Relaxed surfaces of La2Pd4GaGe3 (P4mm)

Miller indices refer to the conventional cell with roughly a = 4.4 Å, c = 10.1 Å. A slab's termination, or an adsorbate's site, needn't be the most stable one. Unless it was free, the lattice is the bulk crystal's, which may come from another functional.

A (001) slab (1 Ga, 3 Ge, 2 La and 4 Pd atoms), relaxed in RPBE with the first 6 atoms held:
10
Lattice="4.4652 0 0 0 4.4652 0 0 0 24.5351" pbc="T T F"
La 2.233 2.233 6.926
Ge 0 0 7.68
Pd 2.233 0 9.099
Pd 0 2.233 9.099
Ge 2.233 2.233 10.396
La 0 0 11.646
Ge 2.233 2.233 12.975
Pd 2.233 0 14.202
Pd 0 2.233 14.202
Ga 0 0 15.433

A (001) slab (1 Ga, 3 Ge, 2 La and 4 Pd atoms), relaxed in RPBE with the first 6 atoms held:
10
Lattice="4.4652 0 0 0 4.4652 0 0 0 24.5351" pbc="T T F"
Ga 0 0 6.615
Pd 2.233 0 7.847
Pd 0 2.233 7.847
Ge 2.233 2.233 9.082
La 0 0 10.389
Ge 2.233 2.233 11.64
Pd 2.233 0 12.987
Pd 0 2.233 12.987
Ge 0 0 14.39
La 2.233 2.233 15.143

A (001) slab with H added as an adsorbate (2 Ga, 6 Ge, 1 H, 4 La and 8 Pd atoms), relaxed in RPBE with the first 12 atoms held:
21
Lattice="4.4652 4.4652 0 -4.4652 4.4652 0 0 0 24.5351" pbc="T T F"
Ga 0 0 6.615
Ga 0 4.465 6.615
Pd 0 2.233 7.847
Pd -2.233 4.465 7.847
Pd 2.233 4.465 7.847
Pd 0 6.698 7.847
Ge -2.233 2.233 9.082
Ge 2.233 2.233 9.082
La 0 0 10.389
La 0 4.465 10.389
Ge -2.233 2.233 11.64
Ge 2.233 2.233 11.64
Pd -2.233 4.465 12.928
Pd 0 2.233 12.973
Pd 2.233 4.465 12.954
Pd 0 6.698 12.973
Ge -4.356 4.465 14.327
Ge -0.109 4.465 14.327
La 2.233 2.45 15.244
La 2.233 6.48 15.244
H 2.233 4.465 16.518

A (001) slab with H added as an adsorbate (2 Ga, 6 Ge, 1 H, 4 La and 8 Pd atoms), relaxed in RPBE with the first 12 atoms held:
21
Lattice="4.4652 4.4652 0 -4.4652 4.4652 0 0 0 24.5351" pbc="T T F"
Ga 0 0 6.615
Ga 0 4.465 6.615
Pd 0 2.233 7.847
Pd -2.233 4.465 7.847
Pd 2.233 4.465 7.847
Pd 0 6.698 7.847
Ge -2.233 2.233 9.082
Ge 2.233 2.233 9.082
La 0 0 10.389
La 0 4.465 10.389
Ge -2.233 2.233 11.64
Ge 2.233 2.233 11.64
Pd 0 2.235 12.979
Pd -2.231 4.466 12.979
Pd 2.101 4.463 12.97
Pd -0.002 6.566 12.97
Ge 4.428 4.428 14.241
Ge -0.04 4.425 14.517
La -2.23 2.235 15.144
La 2.177 2.177 15.148
H 0.461 0.461 15.926
